Relaxed structures: Co(0001) on ZrO2(210) (polar orthorhombic hafnia structure)

The metal film is strained to fit the substrate, and the learned potential PET-MAD placed it. DFT then relaxed the substrate's upper half and the film's two nearest planes, with the rest of the film rigid.

The strained film alone (80 Co atoms), relaxed in r2SCAN+rVV10:
80
Lattice="0 5.0843 0 -22.8257 0 0 0 0 27.2882" pbc="T T F"
Co -9.596 0.637 16.185
Co -14.181 0.805 16.18
Co -5.019 0.767 16.184
Co -18.722 0.891 16.172
Co -0.444 0.869 16.18
Co -7.307 1.947 16.18
Co -11.891 1.972 16.186
Co -16.452 2.139 16.174
Co -2.726 2.111 16.186
Co -20.995 2.153 16.171
Co -9.594 3.179 16.186
Co -14.176 3.348 16.181
Co -5.02 3.308 16.184
Co -18.727 3.431 16.172
Co -0.441 3.413 16.181
Co -11.886 4.524 16.191
Co -7.303 4.49 16.182
Co -20.998 4.695 16.174
Co -16.455 4.683 16.175
Co -2.73 4.652 16.186
Co -6.472 0.663 18.04
Co -11.045 0.772 18.041
Co -1.9 0.793 18.041
Co -20.178 0.866 18.034
Co -15.627 0.886 18.038
Co -8.757 1.953 18.042
Co -4.184 1.989 18.041
Co -22.448 2.112 18.037
Co -13.337 2.127 18.04
Co -17.9 2.15 18.038
Co -6.474 3.204 18.04
Co -11.047 3.313 18.042
Co -1.9 3.334 18.042
Co -20.177 3.406 18.035
Co -15.626 3.426 18.038
Co -8.757 4.496 18.042
Co -4.186 4.531 18.041
Co -22.45 4.654 18.04
Co -17.91 4.694 18.035
Co -13.341 4.669 18.042
Co -18.756 0.796 20.02
Co -14.191 0.796 20.02
Co -9.626 0.796 20.02
Co -5.061 0.796 20.02
Co -0.496 0.796 20.02
Co -21.039 2.067 20.02
Co -16.473 2.067 20.02
Co -11.908 2.067 20.02
Co -7.343 2.067 20.02
Co -2.778 2.067 20.02
Co -18.756 3.338 20.02
Co -14.191 3.338 20.02
Co -9.626 3.338 20.02
Co -5.061 3.338 20.02
Co -0.496 3.338 20.02
Co -21.039 4.609 20.02
Co -16.473 4.609 20.02
Co -11.908 4.609 20.02
Co -7.343 4.609 20.02
Co -2.778 4.609 20.02
Co -20.278 0.796 22.023
Co -15.713 0.796 22.023
Co -11.147 0.796 22.023
Co -6.582 0.796 22.023
Co -2.017 0.796 22.023
Co -22.56 2.067 22.023
Co -17.995 2.067 22.023
Co -13.43 2.067 22.023
Co -8.865 2.067 22.023
Co -4.3 2.067 22.023
Co -20.278 3.338 22.023
Co -15.713 3.338 22.023
Co -11.147 3.338 22.023
Co -6.582 3.338 22.023
Co -2.017 3.338 22.023
Co -22.56 4.609 22.023
Co -17.995 4.609 22.023
Co -13.43 4.609 22.023
Co -8.865 4.609 22.023
Co -4.3 4.609 22.023

The substrate's slab alone (64 O and 32 Zr atoms), relaxed in r2SCAN+rVV10:
96
Lattice="0 5.0843 0 -22.8257 0 0 0 0 27.2882" pbc="T T F"
O -12.553 0.905 5.537
O -1.14 0.905 5.537
O -18.388 1.186 5.5
O -6.975 1.186 5.5
Zr -16.84 0.148 6.143
Zr -5.427 0.148 6.143
O -15.247 1.357 6.307
O -3.834 1.357 6.307
Zr -22.603 2.089 6.309
Zr -11.19 2.089 6.309
O -20.995 0.937 6.485
O -9.582 0.937 6.485
O -15.121 3.948 6.546
O -3.708 3.948 6.546
O -20.943 3.463 6.622
O -9.53 3.463 6.622
Zr -19.296 2.297 6.917
Zr -7.883 2.297 6.917
O -17.606 3.498 6.891
O -6.193 3.498 6.891
Zr -13.618 0.109 7.046
Zr -2.205 0.109 7.046
O -12.331 3.475 7.254
O -0.918 3.475 7.254
O -17.158 0.954 7.963
O -11.688 0.999 8.043
O -5.745 0.954 7.963
O -0.275 0.999 8.043
Zr -15.754 2.63 7.973
Zr -4.341 2.63 7.973
Zr -21.24 4.919 8.22
Zr -9.827 4.919 8.22
O -19.659 1.211 8.626
O -8.247 1.211 8.626
O -14.245 1.285 8.72
O -2.832 1.285 8.72
O -19.556 3.771 8.846
O -8.144 3.771 8.846
O -14.178 3.809 9.026
O -2.765 3.809 9.026
Zr -12.496 2.549 9.271
Zr -1.084 2.549 9.271
O -22.022 3.28 9.332
O -10.61 3.28 9.332
Zr -18.053 0.007 9.559
Zr -6.64 0.007 9.559
O -16.92 3.253 9.575
O -5.507 3.253 9.575
O -21.51 0.754 10.287
O -10.098 0.754 10.287
Zr -20.319 2.48 10.34
Zr -8.906 2.48 10.34
Zr -14.397 0.078 10.595
Zr -2.984 0.078 10.595
O -16.315 0.753 10.562
O -4.902 0.753 10.562
O -12.746 1.314 10.899
O -1.333 1.314 10.899
O -18.791 1.206 11.067
O -7.379 1.206 11.067
O -12.689 3.873 11.183
O -1.276 3.873 11.183
O -18.69 3.732 11.284
O -7.277 3.732 11.284
Zr -17.088 2.395 11.679
Zr -5.676 2.395 11.679
O -15.237 3.588 11.843
O -3.824 3.588 11.843
O -21.192 3.515 11.924
O -9.779 3.515 11.924
Zr -22.594 0.106 11.955
Zr -11.181 0.106 11.955
O -14.615 0.995 12.627
O -3.202 0.995 12.627
Zr -13.322 2.693 12.857
Zr -1.909 2.693 12.857
O -20.745 0.975 12.969
O -9.332 0.975 12.969
Zr -19.041 4.842 12.971
Zr -7.628 4.842 12.971
O -17.407 0.941 13.276
O -5.994 0.941 13.276
O -11.82 1.435 13.368
O -0.407 1.435 13.368
O -17.341 3.501 13.414
O -5.928 3.501 13.414
O -11.677 3.927 13.601
O -0.264 3.927 13.601
Zr -15.742 4.671 13.564
Zr -4.329 4.671 13.564
Zr -21.502 2.708 13.743
Zr -10.09 2.708 13.743
O -14.373 3.502 14.357
O -2.96 3.502 14.357
O -19.962 3.749 14.394
O -8.55 3.749 14.394

The strained film alone (80 Co atoms), relaxed in r2SCAN+rVV10:
80
Lattice="0 5.0843 0 -22.8257 0 0 0 0 27.2882" pbc="T T F"
Co -18.272 0.548 16.731
Co -13.707 0.548 16.731
Co -9.142 0.548 16.731
Co -4.577 0.548 16.731
Co -0.011 0.548 16.731
Co -20.555 1.819 16.731
Co -15.989 1.819 16.731
Co -11.424 1.819 16.731
Co -6.859 1.819 16.731
Co -2.294 1.819 16.731
Co -18.272 3.09 16.731
Co -13.707 3.09 16.731
Co -9.142 3.09 16.731
Co -4.577 3.09 16.731
Co -0.011 3.09 16.731
Co -20.555 4.361 16.731
Co -15.989 4.361 16.731
Co -11.424 4.361 16.731
Co -6.859 4.361 16.731
Co -2.294 4.361 16.731
Co -19.739 0.547 18.59
Co -15.174 0.547 18.59
Co -10.609 0.547 18.59
Co -6.044 0.547 18.59
Co -1.479 0.547 18.59
Co -22.022 1.818 18.59
Co -17.457 1.818 18.59
Co -12.892 1.818 18.59
Co -8.327 1.818 18.59
Co -3.761 1.818 18.59
Co -19.739 3.089 18.59
Co -15.174 3.089 18.59
Co -10.609 3.089 18.59
Co -6.044 3.089 18.59
Co -1.479 3.089 18.59
Co -22.022 4.36 18.59
Co -17.457 4.36 18.59
Co -12.892 4.36 18.59
Co -8.327 4.36 18.59
Co -3.761 4.36 18.59
Co -18.266 0.546 20.556
Co -13.701 0.546 20.556
Co -9.136 0.546 20.556
Co -4.571 0.546 20.556
Co -0.006 0.546 20.556
Co -20.549 1.817 20.556
Co -15.984 1.817 20.556
Co -11.419 1.817 20.556
Co -6.854 1.817 20.556
Co -2.288 1.817 20.556
Co -18.266 3.088 20.556
Co -13.701 3.088 20.556
Co -9.136 3.088 20.556
Co -4.571 3.088 20.556
Co -0.006 3.088 20.556
Co -20.549 4.359 20.556
Co -15.984 4.359 20.556
Co -11.419 4.359 20.556
Co -6.854 4.359 20.556
Co -2.288 4.359 20.556
Co -19.788 0.546 22.56
Co -15.223 0.546 22.56
Co -10.658 0.546 22.56
Co -6.093 0.546 22.56
Co -1.527 0.546 22.56
Co -22.071 1.817 22.56
Co -17.506 1.817 22.56
Co -12.94 1.817 22.56
Co -8.375 1.817 22.56
Co -3.81 1.817 22.56
Co -19.788 3.088 22.56
Co -15.223 3.088 22.56
Co -10.658 3.088 22.56
Co -6.093 3.088 22.56
Co -1.527 3.088 22.56
Co -22.071 4.359 22.56
Co -17.506 4.359 22.56
Co -12.94 4.359 22.56
Co -8.375 4.359 22.56
Co -3.81 4.359 22.56
